Relaxed structures: F-43m NbRuSb(110) on Pca21 ZrO2(110)

3 cells of NbRuSb(110) on 2 of ZrO2(110), with [1-1-2] along [1-10]; the film is strained by −2.9% and −4.5% in the plane and +3.8% along its normal. The learned potential PET-MAD placed the film on the substrate, for up to three pairs of terminations. DFT then relaxed up to 6 Å on each side of the interface, with the rest of the substrate held and the rest of the film rigid, and the same atoms of each slab alone.

The interface (33 Nb, 80 O, 33 Ru, 33 Sb and 40 Zr atoms), relaxed in r2SCAN+rVV10:
219
Lattice="0 7.3101 0 -10.1708 0 0 0 0 56" pbc="T T F"
O -6.729 0.464 7.093
O -1.644 0.464 7.093
O -8.956 3.359 7.06
O -3.87 3.359 7.06
O -6.319 3.262 7.267
O -1.233 3.262 7.267
Zr -5.152 1.582 7.541
Zr -0.067 1.582 7.541
Zr -10.133 4.946 7.509
Zr -5.048 4.946 7.509
O -9.315 6.869 7.602
O -4.23 6.869 7.602
O -6.858 5.369 8.422
O -1.773 5.369 8.422
Zr -7.617 3.383 8.845
Zr -2.532 3.383 8.845
Zr -7.601 7.21 8.858
Zr -2.515 7.21 8.858
O -8.891 1.692 9.17
O -3.805 1.692 9.17
O -6.326 1.618 9.29
O -1.24 1.618 9.29
O -9.399 4.556 9.282
O -4.314 4.556 9.282
O -6.909 3.972 10.711
O -1.823 3.972 10.711
O -8.907 6.861 10.663
O -3.821 6.861 10.663
O -6.36 6.755 10.826
O -1.275 6.755 10.826
Zr -10.14 1.262 10.977
Zr -5.055 1.262 10.977
Zr -5.103 5.088 11.121
Zr -0.018 5.088 11.121
O -9.458 3.098 11.577
O -4.373 3.098 11.577
O -6.919 1.59 12.028
O -1.833 1.59 12.028
Zr -7.62 6.93 12.54
Zr -2.534 6.93 12.54
Zr -7.62 3.395 12.665
Zr -2.534 3.395 12.665
O -8.899 5.247 12.792
O -3.814 5.247 12.792
O -9.462 0.697 12.887
O -4.376 0.697 12.887
O -6.357 5.114 12.92
O -1.271 5.114 12.92
O -8.899 3.077 14.337
O -3.814 3.077 14.337
O -6.919 0.184 14.37
O -1.833 0.184 14.37
O -6.357 2.944 14.465
O -1.271 2.944 14.465
Zr -10.163 4.796 14.591
Zr -5.077 4.796 14.591
Zr -10.163 1.261 14.716
Zr -5.077 1.261 14.716
O -9.462 6.601 15.228
O -4.376 6.601 15.228
O -6.919 5.098 15.68
O -1.833 5.098 15.68
Zr -7.62 3.129 16.193
Zr -2.534 3.129 16.193
Zr -7.62 6.904 16.317
Zr -2.534 6.904 16.317
O -8.899 1.446 16.444
O -3.814 1.446 16.444
O -9.462 4.205 16.539
O -4.376 4.205 16.539
O -6.357 1.312 16.572
O -1.271 1.312 16.572
O -6.919 3.693 18.022
O -1.833 3.693 18.022
O -8.899 6.585 17.989
O -3.814 6.585 17.989
O -6.357 6.452 18.117
O -1.271 6.452 18.117
Zr -10.163 0.994 18.243
Zr -5.077 0.994 18.243
Zr -10.163 4.769 18.368
Zr -5.077 4.769 18.368
O -9.462 2.799 18.88
O -4.376 2.799 18.88
O -6.925 1.3 19.3
O -1.802 1.295 19.345
Zr -7.604 6.635 19.82
Zr -2.548 6.649 19.84
Zr -7.63 3.106 19.99
Zr -2.566 3.084 19.964
O -8.925 4.985 20.076
O -3.815 4.964 20.077
O -4.296 0.44 20.183
O -6.352 4.782 20.174
O -1.296 4.814 20.21
O -9.38 0.476 20.267
O -6.321 2.58 21.634
O -6.727 7.042 21.58
O -3.787 2.844 21.692
O -1.718 7.125 21.692
O -1.274 2.657 21.766
O -8.925 3.001 21.84
Zr -0.102 4.583 21.836
Zr -5.14 4.529 21.918
Zr -10.152 1.026 22.083
Zr -5.011 0.97 22.056
O -4.281 6.257 22.581
O -9.439 6.206 22.667
O -6.953 4.7 22.835
O -1.758 4.782 23.147
O -8.768 1.137 23.537
Zr -7.453 2.708 23.489
Zr -2.589 2.876 23.524
Zr -7.552 6.655 23.484
Zr -2.51 6.708 23.615
O -6.292 1.02 23.681
O -3.744 1.145 23.708
O -4.482 3.785 23.923
O -1.242 1.126 23.979
O -7.145 5.54 25.114
Nb -4.775 3.689 25.9
Ru -3.82 1.343 26.004
Sb -9.936 3.669 25.985
Nb -1.323 1.257 26.093
Ru -7.19 3.697 26.206
Sb -6.579 1.183 26.343
Sb -3.221 6.039 26.279
Ru -0.528 6.233 26.381
Nb -8.207 6.15 26.625
Sb -3.12 2.519 28.345
Ru -0.508 2.628 28.441
Nb -4.738 0.124 28.467
Nb -8.141 2.562 28.498
Sb -6.451 4.892 28.525
Ru -3.903 4.999 28.542
Nb -1.345 5.035 28.468
Ru -7.307 0.093 28.641
Sb -9.933 0.167 28.575
Ru -3.88 1.37 30.696
Nb -1.372 1.38 30.72
Sb -9.902 3.749 30.736
Nb -4.73 3.773 30.735
Sb -6.476 1.32 30.784
Ru -7.303 3.782 30.756
Nb -8.15 6.207 30.789
Sb -3.114 6.187 30.754
Ru -0.532 6.235 30.763
Sb -9.894 0.087 32.998
Ru -7.292 0.138 32.998
Nb -4.753 0.13 32.996
Sb -3.113 2.523 32.998
Nb -8.144 2.567 32.996
Ru -0.511 2.575 32.998
Sb -6.503 4.96 32.998
Ru -3.902 5.011 32.998
Nb -1.363 5.003 32.996
Sb -6.503 1.305 35.255
Nb -1.363 1.348 35.253
Ru -3.902 1.356 35.255
Sb -9.894 3.742 35.255
Ru -7.292 3.793 35.255
Nb -4.753 3.785 35.253
Nb -8.144 6.222 35.253
Sb -3.113 6.178 35.255
Ru -0.511 6.23 35.255
Sb -9.894 0.087 37.513
Ru -7.292 0.138 37.512
Nb -4.753 0.13 37.511
Sb -3.113 2.523 37.513
Nb -8.144 2.567 37.511
Ru -0.511 2.575 37.512
Sb -6.503 4.96 37.513
Ru -3.902 5.011 37.512
Nb -1.363 5.003 37.511
Sb -6.503 1.305 39.77
Nb -1.363 1.348 39.768
Ru -3.902 1.356 39.77
Sb -9.894 3.742 39.77
Ru -7.292 3.793 39.77
Nb -4.753 3.785 39.768
Nb -8.144 6.222 39.768
Sb -3.113 6.178 39.77
Ru -0.511 6.23 39.77
Sb -9.894 0.087 42.028
Ru -7.292 0.138 42.027
Nb -4.753 0.13 42.026
Sb -3.113 2.523 42.028
Nb -8.144 2.567 42.026
Ru -0.511 2.575 42.027
Sb -6.503 4.96 42.028
Ru -3.902 5.011 42.027
Nb -1.363 5.003 42.026
Sb -6.505 1.3 44.297
Ru -3.904 1.349 44.255
Nb -1.366 1.341 44.253
Sb -9.896 3.736 44.297
Ru -7.294 3.786 44.255
Nb -4.757 3.777 44.253
Nb -8.147 6.214 44.253
Sb -3.115 6.173 44.297
Ru -0.513 6.222 44.255
Sb -9.894 0.082 46.477
Ru -7.311 0.103 46.523
Sb -3.113 2.519 46.477
Ru -0.531 2.54 46.523
Sb -6.503 4.956 46.477
Ru -3.921 4.977 46.523
Nb -4.754 0.116 46.583
Nb -8.144 2.553 46.583
Nb -1.364 4.989 46.583
Ru -3.903 1.347 48.649
Ru -7.293 3.784 48.649
Ru -0.512 6.221 48.649
Nb -1.394 1.305 48.654
Nb -4.785 3.741 48.654
Nb -8.175 6.178 48.654
Sb -6.566 1.217 48.952
Sb -9.956 3.654 48.952
Sb -3.176 6.09 48.952

The strained slab of F-43m NbRuSb(110) alone (33 Nb, 33 Ru and 33 Sb atoms), relaxed in r2SCAN+rVV10:
99
Lattice="0 7.3101 0 -10.1708 0 0 0 0 36" pbc="T T F"
Sb -6.591 1.198 6.474
Sb -9.981 3.635 6.474
Sb -3.201 6.071 6.474
Ru -3.917 1.35 6.897
Nb -1.382 1.325 6.906
Ru -7.307 3.787 6.897
Nb -4.773 3.762 6.906
Nb -8.163 6.199 6.906
Ru -0.526 6.223 6.896
Nb -4.709 0.183 8.937
Nb -8.099 2.62 8.937
Nb -1.318 5.057 8.937
Sb -9.854 0.136 9.048
Ru -7.286 0.147 8.966
Sb -3.073 2.573 9.048
Ru -0.505 2.584 8.966
Sb -6.464 5.01 9.048
Ru -3.895 5.02 8.966
Sb -6.484 1.326 11.224
Sb -9.874 3.763 11.224
Sb -3.094 6.2 11.224
Ru -3.884 1.38 11.25
Nb -1.339 1.374 11.256
Ru -7.275 3.817 11.25
Nb -4.729 3.811 11.256
Nb -8.12 6.248 11.256
Ru -0.494 6.253 11.25
Sb -9.874 0.108 13.492
Ru -7.272 0.159 13.491
Nb -4.733 0.151 13.489
Sb -3.093 2.544 13.492
Nb -8.124 2.588 13.489
Ru -0.491 2.596 13.491
Sb -6.483 4.981 13.492
Ru -3.882 5.032 13.491
Nb -1.343 5.024 13.489
Sb -6.483 1.326 15.749
Ru -3.882 1.377 15.749
Nb -1.343 1.369 15.747
Sb -9.874 3.763 15.749
Ru -7.272 3.814 15.749
Nb -4.733 3.806 15.747
Nb -8.124 6.243 15.747
Sb -3.093 6.199 15.749
Ru -0.491 6.251 15.749
Sb -9.874 0.108 18.006
Ru -7.272 0.159 18.006
Nb -4.733 0.151 18.004
Sb -3.093 2.544 18.006
Nb -8.124 2.588 18.004
Ru -0.491 2.596 18.006
Sb -6.483 4.981 18.006
Ru -3.882 5.032 18.006
Nb -1.343 5.024 18.004
Sb -6.483 1.326 20.264
Ru -3.882 1.377 20.264
Nb -1.343 1.369 20.262
Sb -9.874 3.763 20.264
Ru -7.272 3.814 20.264
Nb -4.733 3.806 20.262
Nb -8.124 6.243 20.262
Sb -3.093 6.199 20.264
Ru -0.491 6.251 20.264
Sb -9.874 0.108 22.521
Ru -7.272 0.159 22.521
Nb -4.733 0.151 22.519
Sb -3.093 2.544 22.521
Nb -8.124 2.588 22.519
Ru -0.491 2.596 22.521
Sb -6.483 4.981 22.521
Ru -3.882 5.032 22.521
Nb -1.343 5.024 22.519
Ru -3.884 1.37 24.749
Nb -1.346 1.362 24.746
Ru -7.274 3.807 24.749
Nb -4.737 3.798 24.746
Nb -8.127 6.235 24.746
Ru -0.493 6.243 24.749
Sb -6.485 1.32 24.79
Sb -9.876 3.757 24.79
Sb -3.095 6.194 24.79
Sb -9.874 0.103 26.97
Ru -7.291 0.124 27.017
Sb -3.093 2.54 26.97
Ru -0.511 2.561 27.017
Sb -6.483 4.976 26.97
Ru -3.901 4.998 27.017
Nb -4.734 0.137 27.077
Nb -8.124 2.574 27.077
Nb -1.344 5.01 27.077
Nb -1.374 1.325 29.147
Ru -3.883 1.368 29.143
Ru -7.273 3.805 29.143
Nb -4.765 3.762 29.147
Nb -8.155 6.199 29.147
Ru -0.492 6.241 29.143
Sb -6.546 1.238 29.445
Sb -9.936 3.675 29.445
Sb -3.156 6.111 29.445

The interface (33 Nb, 80 O, 33 Ru, 33 Sb and 40 Zr atoms), relaxed in r2SCAN+rVV10:
219
Lattice="0 7.3101 0 -10.1708 0 0 0 0 56" pbc="T T F"
O -7.349 5.507 6.761
O -2.263 5.507 6.761
Zr -7.817 3.627 7.528
Zr -2.732 3.627 7.528
O -6.318 1.583 7.631
O -1.233 1.583 7.631
O -8.8 1.667 7.649
O -3.714 1.667 7.649
Zr -7.548 7.285 7.693
Zr -2.463 7.285 7.693
O -9.598 4.38 7.792
O -4.513 4.38 7.792
O -8.927 6.842 9.149
O -3.842 6.842 9.149
O -7.006 4.057 9.232
O -1.921 4.057 9.232
Zr -10.154 1.344 9.267
Zr -5.069 1.344 9.267
O -6.351 6.774 9.325
O -1.265 6.774 9.325
Zr -10.163 5.056 9.587
Zr -5.078 5.056 9.587
O -9.506 3.089 10.111
O -4.421 3.089 10.111
O -6.958 1.618 10.476
O -1.873 1.618 10.476
Zr -7.651 6.98 11.064
Zr -2.566 6.98 11.064
Zr -7.636 3.383 11.193
Zr -2.551 3.383 11.193
O -8.896 5.254 11.301
O -3.811 5.254 11.301
O -9.47 0.701 11.371
O -4.384 0.701 11.371
O -6.359 5.104 11.416
O -1.274 5.104 11.416
O -8.899 3.077 12.833
O -3.814 3.077 12.833
O -6.919 0.184 12.865
O -1.833 0.184 12.865
O -6.357 2.944 12.96
O -1.271 2.944 12.96
Zr -10.163 4.796 13.087
Zr -5.077 4.796 13.087
Zr -10.163 1.261 13.212
Zr -5.077 1.261 13.212
O -9.462 6.601 13.724
O -4.376 6.601 13.724
O -6.919 5.098 14.176
O -1.833 5.098 14.176
Zr -7.62 3.129 14.688
Zr -2.534 3.129 14.688
Zr -7.62 6.904 14.813
Zr -2.534 6.904 14.813
O -8.899 1.446 14.939
O -3.814 1.446 14.939
O -9.462 4.205 15.035
O -4.376 4.205 15.035
O -6.357 1.312 15.067
O -1.271 1.312 15.067
O -6.919 3.693 16.517
O -1.833 3.693 16.517
O -8.899 6.585 16.485
O -3.814 6.585 16.485
O -6.357 6.452 16.612
O -1.271 6.452 16.612
Zr -10.163 0.994 16.739
Zr -5.077 0.994 16.739
Zr -10.163 4.769 16.864
Zr -5.077 4.769 16.864
O -9.462 2.799 17.376
O -4.376 2.799 17.376
O -6.919 1.297 17.828
O -1.833 1.297 17.828
Zr -7.62 6.637 18.34
Zr -2.534 6.637 18.34
Zr -7.62 3.102 18.465
Zr -2.534 3.102 18.465
O -8.899 4.954 18.592
O -3.814 4.954 18.592
O -9.462 0.403 18.687
O -4.376 0.403 18.687
O -6.357 4.821 18.72
O -1.271 4.821 18.72
O -8.901 2.772 20.134
O -3.813 2.79 20.111
O -6.937 7.129 20.151
O -1.821 7.211 20.164
O -1.262 2.645 20.279
O -6.37 2.73 20.367
Zr -5.002 4.509 20.383
Zr -0.006 4.463 20.383
Zr -5.093 0.965 20.496
Zr -0.042 0.964 20.486
O -4.347 6.364 20.922
O -9.443 6.28 20.998
O -1.799 4.799 21.402
O -6.633 4.876 21.975
Zr -7.629 2.759 22.081
Zr -2.466 2.941 22.092
Zr -7.755 6.569 22.117
O -8.943 1.102 22.247
O -3.89 1.345 22.247
Zr -2.588 6.603 22.168
O -6.395 0.799 22.294
O -4.161 4.104 22.267
O -1.352 1.065 22.424
O -9.336 3.941 22.397
O -1.151 6.05 23.541
O -3.997 6.507 23.649
O -6.49 2.869 23.677
Zr -5.315 4.803 23.821
Zr -0.026 0.394 23.924
Zr -5.135 1.056 23.915
O -8.775 6.195 23.928
O -1.848 3.515 24.002
Zr -10.118 4.416 24.286
O -6.275 6.682 24.512
O -9.719 2.283 24.634
O -4.302 3.294 24.747
Nb -2.695 3.679 25.973
Ru -8.805 6.523 26.411
Nb -9.572 1.659 26.543
Ru -5.246 3.991 26.534
Sb -1.317 6.161 26.495
Nb -6.255 6.39 26.493
Ru -1.909 1.474 26.622
Sb -7.912 3.98 26.576
Sb -4.581 1.403 26.777
Sb -7.974 0.285 28.752
Nb -2.788 0.29 28.807
Sb -1.195 2.742 28.8
Ru -8.748 2.79 28.83
Nb -6.213 2.766 28.829
Sb -4.532 5.112 28.771
Nb -9.605 5.234 28.769
Ru -5.394 0.266 28.9
Ru -1.945 5.2 28.859
Nb -9.603 1.536 31.035
Ru -1.973 1.532 31.04
Ru -5.373 3.958 31.046
Nb -2.827 3.961 31.044
Ru -8.767 6.424 31.024
Sb -4.567 1.479 31.075
Sb -7.971 3.942 31.071
Nb -6.221 6.385 31.052
Sb -1.18 6.363 31.081
Sb -7.972 0.26 33.303
Ru -5.371 0.312 33.303
Nb -2.832 0.304 33.301
Ru -8.761 2.748 33.303
Nb -6.222 2.74 33.301
Sb -1.192 2.697 33.303
Sb -4.582 5.134 33.303
Nb -9.613 5.177 33.301
Ru -1.98 5.185 33.303
Nb -9.613 1.522 35.559
Sb -4.582 1.479 35.561
Ru -1.98 1.53 35.56
Sb -7.972 3.915 35.561
Ru -5.371 3.967 35.56
Nb -2.832 3.959 35.559
Ru -8.761 6.403 35.56
Nb -6.222 6.395 35.559
Sb -1.192 6.352 35.561
Sb -7.972 0.26 37.819
Ru -5.371 0.312 37.818
Nb -2.832 0.304 37.816
Ru -8.761 2.748 37.818
Nb -6.222 2.74 37.816
Sb -1.192 2.697 37.819
Sb -4.582 5.134 37.819
Nb -9.613 5.177 37.816
Ru -1.98 5.185 37.818
Nb -9.613 1.522 40.074
Sb -4.582 1.479 40.076
Ru -1.98 1.53 40.075
Sb -7.972 3.915 40.076
Ru -5.371 3.967 40.075
Nb -2.832 3.959 40.074
Ru -8.761 6.403 40.075
Nb -6.222 6.395 40.074
Sb -1.192 6.352 40.076
Sb -7.972 0.26 42.333
Ru -5.371 0.312 42.333
Nb -2.832 0.304 42.331
Ru -8.761 2.748 42.333
Nb -6.222 2.74 42.331
Sb -1.192 2.697 42.333
Sb -4.582 5.134 42.333
Nb -9.613 5.177 42.331
Ru -1.98 5.185 42.333
Nb -9.616 1.514 44.558
Sb -4.584 1.473 44.602
Ru -1.982 1.522 44.561
Sb -7.974 3.91 44.602
Ru -5.373 3.959 44.561
Nb -2.835 3.951 44.558
Sb -1.194 6.347 44.602
Ru -8.763 6.396 44.561
Nb -6.226 6.388 44.558
Sb -7.973 0.256 46.782
Ru -5.39 0.277 46.829
Ru -8.78 2.714 46.829
Sb -1.192 2.692 46.782
Sb -4.582 5.129 46.782
Ru -2 5.15 46.829
Nb -2.833 0.29 46.889
Nb -6.223 2.726 46.889
Nb -9.613 5.163 46.889
Nb -9.644 1.478 48.959
Ru -1.981 1.521 48.955
Nb -2.863 3.915 48.959
Ru -5.372 3.958 48.955
Ru -8.762 6.394 48.955
Nb -6.254 6.352 48.959
Sb -4.645 1.391 49.257
Sb -8.035 3.827 49.257
Sb -1.255 6.264 49.257
